Relaxed structures from a DFT study of a regular Hf-O bond near the interface of orthorhombic Hf0.5Zr0.5O2(100) on amorphous SiO2

They can include metastable forms and reference structures, such as a clean host or a free molecule. Learned potentials proposed many of the starting structures, and made any amorphous part.

A reaction's end (H2Hf25O175Si37Zr25), relaxed in r2SCAN:
264
Lattice="11.3069 0 0 0.0483 11.343 0 0 0 25.8547" pbc="T T T"
O 9.667 8.001 0.004
O 11.168 10.28 0.031
O 6.711 1.075 0.161
O 2.858 6.015 0.164
O 4.927 7.655 0.222
O 7.245 8.848 0.247
O 9.287 1.892 0.282
O 0.325 6.79 0.315
O 4.855 4.122 0.401
O 2.426 10.927 0.371
Zr 9.093 4.132 0.946
Hf 1.074 4.983 0.948
Zr 2.401 1.853 0.955
Hf 3.537 9.306 1.056
Zr 11.276 8.617 1.19
Zr 4.627 5.846 1.299
Zr 6.815 10.7 1.275
Hf 10.446 0.622 1.437
Hf 5.891 2.787 1.361
Hf 8.212 7.409 1.398
O 8.78 10.749 1.737
O 4.233 1.602 1.776
O 10.899 3.692 1.822
O 6.58 6.204 1.852
O 1.844 8.453 1.876
O 7.671 3.329 2.428
O 2.009 3.423 2.44
O 5.298 10.095 2.403
O 0.921 1.099 2.46
O 8.881 5.619 2.578
O 9.893 7.937 2.558
O 6.464 1.032 2.746
O 3.188 5.596 2.667
O 4.145 7.925 2.652
O 11.02 10.246 2.685
O 0.683 6.133 2.931
O 5.27 4.042 3.002
O 7.465 8.689 2.959
O 2.992 10.732 3.028
O 9.768 1.628 3.109
Zr 4.577 0.519 3.623
Zr 0.244 2.865 3.62
Zr 2.407 7.342 3.622
Zr 7.045 5.127 3.652
Zr 9.252 9.71 3.724
Hf 7.93 1.825 4.022
Hf 3.411 4.092 4.025
Hf 10.29 6.313 4.015
Hf 5.631 8.604 3.961
Hf 1.239 10.896 3.985
O 3.476 2 4.456
O 10.312 4.251 4.51
O 5.803 6.544 4.462
O 1.22 8.805 4.494
O 8.072 11.111 4.525
O 0.49 1.296 5.035
O 5.048 10.351 5.037
O 7.277 3.57 5.062
O 2.735 5.828 5.129
O 9.552 8.106 5.057
O 1.661 3.569 5.235
O 8.453 5.843 5.218
O 6.166 1.309 5.341
O 3.921 8.098 5.255
O 10.696 10.397 5.275
O 4.667 4.264 5.717
O 0.166 6.533 5.717
O 6.942 8.824 5.672
O 2.458 11.094 5.717
O 9.149 2.027 5.758
Zr 2.291 1.816 6.295
Zr 9.091 4.096 6.301
Zr 4.559 6.364 6.287
Zr 0.057 8.645 6.278
Zr 6.838 10.904 6.297
Hf 10.349 0.647 6.618
Hf 8.105 7.441 6.594
Hf 3.636 9.694 6.617
Hf 5.842 2.894 6.671
Hf 1.348 5.15 6.666
O 6.418 6.24 7.105
O 1.914 8.572 7.125
O 4.122 1.751 7.191
O 10.935 3.983 7.161
O 8.663 10.85 7.176
O 0.811 1.143 7.608
O 9.873 7.971 7.647
O 7.611 3.447 7.725
O 3.132 5.672 7.702
O 5.389 10.254 7.68
O 8.77 5.705 7.846
O 11.016 10.233 7.835
O 1.977 3.41 7.946
O 4.273 7.991 7.854
O 6.511 1.177 7.992
O 0.731 6.28 8.346
O 7.492 8.582 8.323
O 9.748 1.769 8.425
O 5.224 3.975 8.427
O 3.046 10.831 8.376
Zr 6.938 5.238 8.919
Zr 2.491 7.452 8.887
Zr 9.196 9.752 8.901
Zr 4.728 0.659 8.981
Zr 0.157 2.91 8.961
Hf 10.19 6.449 9.194
Hf 1.199 10.849 9.152
Hf 5.679 8.739 9.296
Hf 7.919 1.948 9.361
Hf 3.409 4.069 9.356
O 1.181 8.79 9.647
O 5.708 6.645 9.695
O 10.292 4.383 9.823
O 3.51 1.995 9.987
O 8.259 11.298 9.977
O 0.596 1.238 10.124
O 9.579 8.174 10.246
O 2.715 5.846 10.268
O 5.101 10.486 10.306
O 7.288 3.721 10.42
O 8.384 5.998 10.413
O 10.692 10.405 10.378
O 3.858 8.227 10.5
O 6.172 1.476 10.648
O 1.584 3.571 10.641
O 7.003 8.995 10.937
O 11.308 6.574 11.024
O 9.162 2.234 11.15
O 4.654 4.318 11.059
O 2.246 10.877 11.108
Zr 2.161 1.582 11.517
Zr 9.032 4.313 11.51
Zr 4.49 6.441 11.452
Zr 0.115 8.691 11.453
Hf 10.001 0.449 11.684
Zr 6.744 10.99 11.702
Hf 1.238 5.301 11.86
Hf 8.18 7.587 11.875
Hf 5.899 3.078 12.117
O 6.367 6.457 12.241
O 1.827 8.285 12.29
Hf 3.378 9.531 12.263
O 10.864 4.036 12.533
O 0.267 1.519 12.635
O 8.466 11.157 12.612
O 3.018 5.844 12.847
O 9.869 8.222 12.893
O 3.466 1.029 12.965
O 8.781 5.842 13.005
O 10.977 10.367 12.966
O 4.585 7.836 13.052
O 6.081 1.306 13.161
O 7.457 3.834 13.224
O 5.17 10.419 13.158
O 1.886 3.328 13.289
Si 0.274 2.913 13.431
O 7.283 8.37 13.539
O 4.532 3.452 13.6
Si 6.041 7.38 13.737
Si 4.779 0.554 13.795
O 0.801 5.921 13.792
Si 10.33 9.309 14.025
Si 7.796 5.188 14.142
O 2.731 9.901 14.162
Si 2.285 6.163 14.322
Si 3.159 3.552 14.398
O 6.48 6.029 14.627
O 0.312 8.725 14.809
O 11.035 2.716 14.891
Si 1.873 8.978 15.147
O 2.894 4.936 15.194
O 2.604 7.5 15.184
H 5.41 9.152 15.203
O 9.217 9.634 15.154
O 4.735 0.693 15.429
O 5.429 8.195 15.376
O 2.841 2.388 15.487
O 8.692 4.996 15.479
H 4.496 7.936 15.534
O 0.357 0.305 15.982
Si 11.054 1.779 16.206
Si 4.077 1.862 16.383
O 9.521 7.366 16.45
O 5.035 3.179 16.547
O 9.5 1.581 16.606
Si 9.232 8.955 16.642
Si 9.4 5.775 16.718
O 1.808 9.573 16.674
O 10.795 5.015 17.054
Si 0.568 10.506 17.149
O 0.534 2.631 17.334
O 7.481 3.09 17.317
O 7.809 9.171 17.444
O 10.483 9.68 17.403
Si 6.024 3.6 17.758
O 3.65 1.419 17.887
Si 8.679 2.179 17.86
Si 11.069 3.817 18.127
O 8.619 5.583 18.106
O 6.079 5.176 18.158
O 0.899 11.324 18.507
O 8.044 0.952 18.684
O 9.716 3.104 18.709
Si 7.086 8.926 18.907
Si 7.329 5.821 19.01
O 5.55 2.759 19.054
O 5.466 9.068 19.177
O 0.654 4.338 19.342
O 7.318 7.393 19.312
Si 4.239 1.862 19.353
O 1.27 6.913 19.689
O 7.791 9.969 19.923
Si 8.441 0.078 19.98
Si 0.317 10.959 19.973
O 10.069 11.274 20.05
O 4.696 0.54 20.135
O 0.538 9.381 20.094
O 3.282 2.671 20.4
O 7.464 5.064 20.425
Si 1.151 5.447 20.374
O 3.079 8.743 20.398
Si 1.545 8.244 20.578
Si 4.686 8.801 20.602
O 2.619 5.11 20.926
O 0.979 0.454 21.138
O 5.069 4.377 21.205
O 7.99 0.894 21.274
O 5.182 7.447 21.345
Si 3.559 3.92 21.436
Si 4.679 0.168 21.717
Si 6.574 4.624 21.698
O 0.168 5.535 21.662
O 5.064 9.942 21.694
O 1.085 7.942 22.106
O 7.208 3.263 22.267
O 3.252 0.419 22.371
Si 7.231 1.667 22.435
O 5.738 1.062 22.545
Si 1.681 0.664 22.563
O 6.493 5.778 22.835
Si 0.448 6.628 22.835
Si 5.453 7.024 22.891
O 3.369 3.684 23.033
O 1.388 2.147 23.146
O 4.075 6.676 23.648
O 10.393 6.789 23.682
O 6.154 8.226 23.744
O 1.211 10.934 23.672
O 8.077 1.402 23.792
O 1.603 6.2 23.864
Si 2.497 2.862 24.134
Si 2.814 6.945 24.665
O 3.294 1.74 24.963
O 2.645 8.478 25.153
Si 5.862 8.684 25.25
Si 7.907 1.913 25.29
Si 10.175 6.456 25.271
Si 1.119 11.112 25.261
O 1.856 3.596 25.485
O 10.668 4.807 25.52
O 7.416 3.416 25.64
O 5.189 10.111 25.628
O 0.573 1.238 25.783
O 8.624 5.911 25.811

A reaction's end (H2Hf25O175Si37Zr25), relaxed in HSE06:
264
Lattice="11.3069 0 0 0.0483 11.343 0 0 0 25.8547" pbc="T T T"
O 9.697 7.979 0.021
O 11.206 10.248 0.058
O 6.748 1.061 0.18
O 2.891 5.995 0.157
O 4.964 7.642 0.237
O 9.318 1.884 0.279
O 0.358 6.782 0.316
O 7.276 8.846 0.256
O 4.91 4.138 0.406
O 2.457 10.918 0.376
Zr 2.412 1.83 0.963
Zr 9.119 4.123 0.957
Hf 1.102 4.975 0.963
Hf 3.565 9.292 1.061
Zr 11.297 8.588 1.212
Zr 4.651 5.837 1.307
Zr 6.837 10.686 1.289
Hf 10.462 0.602 1.443
Hf 5.915 2.783 1.367
Hf 8.23 7.396 1.406
O 4.242 1.621 1.788
O 10.914 3.713 1.846
O 8.792 10.751 1.754
O 6.593 6.208 1.876
O 1.865 8.461 1.886
O 7.687 3.329 2.432
O 2.016 3.406 2.446
O 5.315 10.092 2.405
O 0.93 1.093 2.46
O 8.889 5.613 2.589
O 9.903 7.933 2.566
O 3.194 5.588 2.654
O 4.156 7.918 2.662
O 11.028 10.232 2.696
O 6.473 1.025 2.751
O 0.704 6.16 2.932
O 5.291 4.059 2.997
O 7.485 8.704 2.954
O 3.014 10.753 3.03
O 9.792 1.635 3.103
Zr 4.59 0.514 3.619
Zr 0.255 2.852 3.621
Zr 2.422 7.332 3.62
Zr 7.06 5.123 3.656
Zr 9.267 9.699 3.729
Hf 7.95 1.818 4.025
Hf 3.429 4.085 4.021
Hf 10.306 6.305 4.022
Hf 5.651 8.599 3.965
Hf 1.257 10.886 3.987
O 3.519 2.002 4.468
O 10.351 4.253 4.523
O 5.84 6.546 4.476
O 1.262 8.803 4.505
O 8.112 11.113 4.534
O 0.516 1.289 5.027
O 5.072 10.353 5.028
O 7.303 3.568 5.057
O 2.761 5.825 5.118
O 9.577 8.101 5.056
O 1.687 3.558 5.232
O 8.479 5.832 5.221
O 6.206 1.302 5.348
O 3.956 8.088 5.265
O 10.724 10.383 5.275
O 9.183 2.039 5.749
O 4.696 4.277 5.709
O 0.196 6.545 5.711
O 6.977 8.836 5.659
O 2.487 11.104 5.709
Zr 2.311 1.809 6.286
Zr 9.111 4.09 6.299
Zr 4.577 6.355 6.285
Zr 0.081 8.638 6.274
Zr 6.859 10.896 6.29
Hf 10.366 0.642 6.613
Hf 8.123 7.439 6.591
Hf 3.652 9.691 6.614
Hf 5.859 2.892 6.667
Hf 1.367 5.147 6.66
O 6.426 6.26 7.115
O 1.925 8.589 7.136
O 4.135 1.769 7.192
O 10.948 4.003 7.167
O 8.677 10.863 7.183
O 0.827 1.149 7.589
O 9.893 7.973 7.637
O 7.627 3.453 7.714
O 3.148 5.68 7.69
O 5.406 10.256 7.655
O 8.775 5.707 7.838
O 11.031 10.233 7.828
O 1.991 3.415 7.939
O 4.275 7.996 7.866
O 6.518 1.181 7.989
O 0.759 6.294 8.333
O 7.518 8.599 8.308
O 9.776 1.785 8.412
O 5.247 3.991 8.416
O 3.071 10.848 8.363
Zr 0.18 2.905 8.944
Zr 6.947 5.24 8.911
Zr 2.507 7.448 8.886
Zr 9.22 9.749 8.886
Zr 4.742 0.66 8.964
Hf 1.224 10.838 9.144
Hf 10.211 6.439 9.18
Hf 7.937 1.948 9.349
Hf 5.703 8.735 9.287
Hf 3.43 4.066 9.354
O 5.736 6.648 9.705
O 1.218 8.789 9.655
O 10.324 4.381 9.819
O 3.55 1.997 9.998
O 8.318 11.306 9.979
O 0.64 1.237 10.093
O 9.598 8.171 10.225
O 2.746 5.849 10.257
O 5.156 10.495 10.255
O 7.31 3.725 10.401
O 8.407 5.987 10.393
O 10.719 10.396 10.36
O 3.885 8.226 10.528
O 6.208 1.475 10.635
O 1.614 3.564 10.621
O 7.033 9.009 10.914
O 0.027 6.58 11.001
O 9.172 2.243 11.13
O 4.681 4.338 11.05
O 2.277 10.878 11.102
Zr 0.112 8.686 11.435
Zr 2.175 1.571 11.5
Zr 9.049 4.307 11.486
Zr 4.504 6.445 11.464
Hf 9.979 0.441 11.653
Zr 6.745 10.991 11.683
Hf 1.247 5.289 11.841
Hf 8.191 7.581 11.846
Hf 5.914 3.079 12.1
O 6.373 6.474 12.244
O 1.799 8.305 12.307
Hf 3.359 9.513 12.293
O 10.871 4.016 12.504
O 0.271 1.508 12.589
O 8.45 11.182 12.601
O 3.012 5.858 12.832
O 9.883 8.212 12.872
O 10.949 10.366 12.939
O 3.444 1.012 12.974
O 8.802 5.836 12.972
O 6.07 1.306 13.135
O 4.594 7.832 13.089
O 5.165 10.432 13.105
O 7.456 3.855 13.207
O 1.893 3.298 13.263
Si 0.281 2.893 13.398
O 7.316 8.383 13.493
O 4.529 3.434 13.569
Si 6.067 7.411 13.733
Si 4.776 0.553 13.774
O 0.799 5.866 13.762
Si 10.32 9.308 14.003
Si 7.82 5.205 14.119
O 2.781 9.838 14.228
Si 2.27 6.137 14.317
Si 3.162 3.526 14.374
O 6.541 6.082 14.632
O 0.294 8.767 14.812
O 11.043 2.684 14.855
H 4.863 8.969 15.147
O 9.193 9.61 15.13
O 2.889 4.902 15.166
O 2.503 7.446 15.211
Si 1.86 8.938 15.184
O 4.75 0.679 15.409
O 5.514 8.281 15.351
O 2.86 2.369 15.473
O 8.717 4.996 15.453
H 6.246 8.688 15.841
O 0.342 0.297 15.987
Si 11.057 1.779 16.187
Si 4.091 1.841 16.367
O 5.055 3.15 16.538
O 9.514 7.358 16.456
O 9.504 1.599 16.59
Si 9.215 8.943 16.616
Si 9.406 5.764 16.707
O 1.76 9.552 16.705
O 10.803 5.024 17.056
Si 0.528 10.5 17.153
O 0.539 2.643 17.302
O 7.487 3.064 17.338
O 7.735 9.123 17.366
O 10.424 9.694 17.402
Si 6.027 3.574 17.756
O 3.663 1.4 17.872
Si 8.704 2.174 17.862
Si 11.086 3.819 18.114
O 8.612 5.558 18.083
O 6.079 5.148 18.153
O 0.833 11.336 18.508
O 8.118 0.934 18.696
O 9.739 3.104 18.7
Si 7.078 8.9 18.881
O 5.545 2.739 19.049
Si 7.329 5.796 18.994
O 5.471 9.05 19.181
Si 4.236 1.844 19.343
O 0.665 4.329 19.336
O 7.322 7.371 19.273
O 1.292 6.889 19.69
O 7.823 9.938 19.858
Si 8.464 0.046 19.992
Si 0.325 10.935 19.989
O 4.684 0.525 20.134
O 0.586 9.362 20.051
O 10.079 11.217 20.149
O 3.288 2.654 20.392
O 7.459 5.058 20.416
Si 1.168 5.426 20.375
O 3.101 8.703 20.421
Si 1.562 8.221 20.571
Si 4.704 8.784 20.614
O 2.635 5.084 20.919
O 1.007 0.415 21.149
O 5.079 4.342 21.231
O 7.964 0.837 21.28
Si 3.564 3.892 21.438
O 5.223 7.444 21.36
Si 4.683 0.16 21.716
Si 6.587 4.603 21.695
O 0.195 5.521 21.669
O 5.08 9.938 21.689
O 1.064 7.941 22.089
O 7.238 3.24 22.24
O 3.264 0.399 22.387
Si 7.235 1.648 22.434
O 5.736 1.062 22.54
Si 1.693 0.632 22.58
O 6.517 5.757 22.831
Si 0.463 6.622 22.835
Si 5.488 7.01 22.902
O 3.349 3.654 23.03
O 1.387 2.108 23.166
O 4.112 6.668 23.657
O 10.415 6.764 23.694
O 1.229 10.902 23.689
O 8.076 1.394 23.794
O 6.19 8.207 23.759
O 1.636 6.223 23.852
Si 2.494 2.836 24.144
Si 2.85 6.937 24.669
O 3.3 1.73 24.979
O 2.694 8.465 25.165
Si 7.934 1.901 25.297
Si 10.204 6.441 25.286
Si 5.895 8.67 25.262
Si 1.145 11.086 25.277
O 1.863 3.571 25.501
O 10.692 4.8 25.543
O 5.224 10.094 25.643
O 7.45 3.401 25.654
O 0.593 1.208 25.794
O 8.654 5.895 25.832

A reaction's end (H2Hf25O175Si37Zr25), relaxed in HSE06:
264
Lattice="11.3069 0 0 0.0483 11.343 0 0 0 25.8547" pbc="T T T"
O 9.683 7.988 0.014
O 11.196 10.255 0.046
O 6.735 1.069 0.176
O 2.881 6 0.165
O 4.95 7.649 0.247
O 9.305 1.894 0.284
O 0.34 6.785 0.319
O 7.262 8.852 0.257
O 4.896 4.141 0.401
O 2.445 10.922 0.379
Hf 1.088 4.974 0.944
Zr 2.402 1.835 0.958
Zr 9.105 4.131 0.95
Hf 3.552 9.297 1.064
Zr 11.283 8.597 1.204
Zr 4.641 5.837 1.307
Zr 6.821 10.694 1.283
Hf 10.451 0.607 1.435
Hf 5.903 2.787 1.362
Hf 8.218 7.403 1.402
O 8.778 10.755 1.749
O 4.23 1.627 1.787
O 10.9 3.72 1.838
O 6.582 6.213 1.871
O 1.849 8.464 1.882
O 7.674 3.336 2.428
O 2.003 3.415 2.436
O 5.306 10.098 2.408
O 0.917 1.101 2.453
O 8.876 5.62 2.584
O 9.891 7.94 2.561
O 6.461 1.031 2.746
O 3.188 5.597 2.658
O 4.135 7.934 2.679
O 11.016 10.239 2.688
O 0.692 6.166 2.933
O 5.278 4.065 2.993
O 7.472 8.703 2.961
O 3.002 10.761 3.027
O 9.779 1.639 3.098
Zr 4.579 0.519 3.617
Zr 0.239 2.86 3.613
Zr 7.046 5.132 3.65
Zr 2.399 7.334 3.617
Zr 9.251 9.708 3.723
Hf 7.936 1.825 4.017
Hf 3.414 4.092 4.014
Hf 10.29 6.314 4.014
Hf 5.636 8.605 3.973
Hf 1.244 10.894 3.981
O 3.501 2.007 4.462
O 10.332 4.261 4.513
O 5.826 6.55 4.473
O 1.25 8.811 4.501
O 8.096 11.12 4.532
O 0.5 1.296 5.016
O 5.051 10.36 5.033
O 7.287 3.577 5.052
O 2.745 5.832 5.117
O 9.558 8.109 5.051
O 1.672 3.565 5.224
O 8.461 5.844 5.218
O 6.188 1.311 5.339
O 3.96 8.089 5.302
O 10.707 10.39 5.264
O 9.163 2.049 5.741
O 4.681 4.288 5.703
O 0.179 6.553 5.706
O 6.959 8.846 5.67
O 2.469 11.109 5.708
Zr 2.297 1.814 6.276
Zr 9.091 4.104 6.29
Zr 4.566 6.35 6.289
Zr 0.064 8.645 6.266
Zr 6.834 10.905 6.291
Hf 10.336 0.645 6.596
Hf 1.354 5.155 6.647
Hf 8.103 7.448 6.592
Hf 3.628 9.695 6.632
Hf 5.85 2.902 6.658
O 10.932 4.016 7.15
O 6.41 6.276 7.113
O 1.898 8.592 7.13
O 4.122 1.785 7.179
O 8.651 10.864 7.179
O 0.799 1.158 7.571
O 9.872 7.982 7.635
O 7.614 3.463 7.71
O 3.134 5.686 7.686
O 5.388 10.263 7.668
O 8.76 5.717 7.83
O 11.001 10.237 7.815
O 1.977 3.427 7.93
O 4.214 8.036 7.948
O 6.501 1.192 7.976
O 0.748 6.305 8.326
O 7.492 8.594 8.343
O 9.756 1.791 8.396
O 5.24 4.004 8.409
O 3.043 10.884 8.351
Zr 4.722 0.677 8.947
Zr 0.157 2.926 8.918
Zr 6.936 5.256 8.919
Zr 2.458 7.434 8.908
Zr 9.196 9.746 8.89
Hf 1.183 10.877 9.106
Hf 10.182 6.463 9.18
Hf 7.922 1.951 9.336
Hf 3.427 4.1 9.339
Hf 5.677 8.731 9.336
O 5.687 6.644 9.671
O 1.233 8.827 9.651
O 10.335 4.397 9.812
O 3.529 2.015 9.973
O 8.274 11.295 9.972
O 0.621 1.283 10.078
O 9.577 8.179 10.229
O 2.764 5.873 10.267
O 5.097 10.522 10.272
O 7.306 3.728 10.395
O 8.431 5.986 10.377
O 10.701 10.418 10.352
O 6.195 1.495 10.624
O 1.612 3.594 10.609
O 4.012 8.245 10.756
O 0.051 6.606 10.977
O 6.987 8.996 10.995
O 2.206 10.948 11.029
O 9.168 2.236 11.106
O 4.657 4.305 11.056
Zr 0.082 8.703 11.434
Zr 2.154 1.639 11.466
Zr 9.053 4.3 11.468
Zr 4.625 6.386 11.563
Hf 9.964 0.442 11.666
Zr 6.733 11.007 11.671
Hf 1.249 5.306 11.81
Hf 8.098 7.522 11.91
Hf 5.933 3.079 12.101
O 6.448 6.274 12.106
Hf 3.305 9.707 12.16
O 1.81 8.403 12.26
O 10.884 4.005 12.485
O 0.261 1.504 12.587
O 8.429 11.195 12.607
O 2.992 5.894 12.831
O 3.429 0.888 12.898
O 9.863 8.2 12.875
O 10.927 10.357 12.94
O 8.85 5.789 12.974
O 6.026 1.28 13.112
O 5.18 10.363 13.078
O 7.524 3.776 13.223
O 1.9 3.275 13.25
Si 0.276 2.888 13.397
O 4.768 7.593 13.539
O 4.516 3.415 13.557
O 7.34 8.244 13.637
Si 4.757 0.481 13.754
O 0.763 5.863 13.751
Si 10.325 9.282 14.008
Si 7.915 5.116 14.132
O 2.793 9.869 14.141
H 4.024 7.684 14.17
Si 2.227 6.105 14.303
Si 3.158 3.507 14.373
Si 6.205 7.474 14.42
O 6.627 5.921 14.702
O 0.334 8.744 14.775
O 11.064 2.682 14.864
O 2.579 7.467 15.094
Si 1.899 8.971 15.109
O 2.856 4.885 15.16
O 9.239 9.606 15.162
O 4.734 0.645 15.383
O 8.856 4.944 15.442
O 2.863 2.346 15.461
O 5.796 8.057 15.877
O 0.396 0.301 15.99
H 5.694 9.006 15.952
Si 11.079 1.769 16.197
Si 4.101 1.814 16.351
O 5.066 3.123 16.516
O 9.55 7.348 16.459
O 9.529 1.565 16.599
O 1.847 9.557 16.636
Si 9.457 5.755 16.717
Si 9.283 8.941 16.655
O 10.855 5.039 17.116
Si 0.622 10.489 17.136
O 0.551 2.633 17.317
O 7.497 3.04 17.31
O 10.547 9.655 17.389
O 7.894 9.192 17.491
Si 6.04 3.555 17.736
O 3.672 1.381 17.856
Si 8.708 2.15 17.857
Si 11.098 3.801 18.143
O 6.087 5.128 18.139
O 8.61 5.543 18.058
O 0.954 11.29 18.505
O 8.098 0.924 18.699
O 9.736 3.089 18.695
Si 7.135 8.907 18.926
O 5.555 2.72 19.028
Si 7.334 5.791 18.977
O 5.518 9.06 19.198
Si 4.244 1.831 19.327
O 7.344 7.361 19.284
O 0.67 4.282 19.381
O 1.289 6.864 19.691
Si 8.495 0.048 19.994
O 7.833 9.944 19.957
Si 0.366 10.917 19.965
O 10.121 11.234 20.042
O 4.682 0.511 20.12
O 0.583 9.339 20.067
O 3.298 2.65 20.373
O 7.463 5.048 20.4
Si 1.173 5.407 20.391
O 3.113 8.685 20.383
Si 1.577 8.2 20.564
Si 4.715 8.78 20.604
O 2.645 5.077 20.929
O 1.021 0.394 21.145
O 5.091 4.324 21.222
O 8.069 0.873 21.291
Si 3.576 3.879 21.429
O 5.218 7.439 21.361
Si 4.692 0.155 21.704
Si 6.597 4.601 21.684
O 0.199 5.51 21.683
O 5.055 9.928 21.697
O 1.101 7.922 22.09
O 7.254 3.245 22.242
O 3.284 0.431 22.387
Si 7.272 1.652 22.421
O 5.781 1.044 22.496
Si 1.706 0.631 22.572
O 6.517 5.755 22.822
Si 0.471 6.619 22.84
Si 5.484 7.005 22.901
O 3.36 3.638 23.021
O 1.385 2.106 23.157
O 4.111 6.661 23.664
O 10.419 6.78 23.691
O 1.246 10.902 23.685
O 8.081 1.396 23.801
O 6.181 8.2 23.765
O 1.631 6.213 23.869
Si 2.492 2.834 24.135
Si 2.847 6.938 24.673
O 3.293 1.73 24.979
O 2.688 8.466 25.164
Si 7.924 1.908 25.296
Si 10.193 6.45 25.278
Si 5.88 8.672 25.263
Si 1.14 11.091 25.27
O 1.856 3.575 25.487
O 10.677 4.805 25.53
O 5.211 10.098 25.642
O 7.437 3.409 25.651
O 0.583 1.212 25.786
O 8.643 5.904 25.827
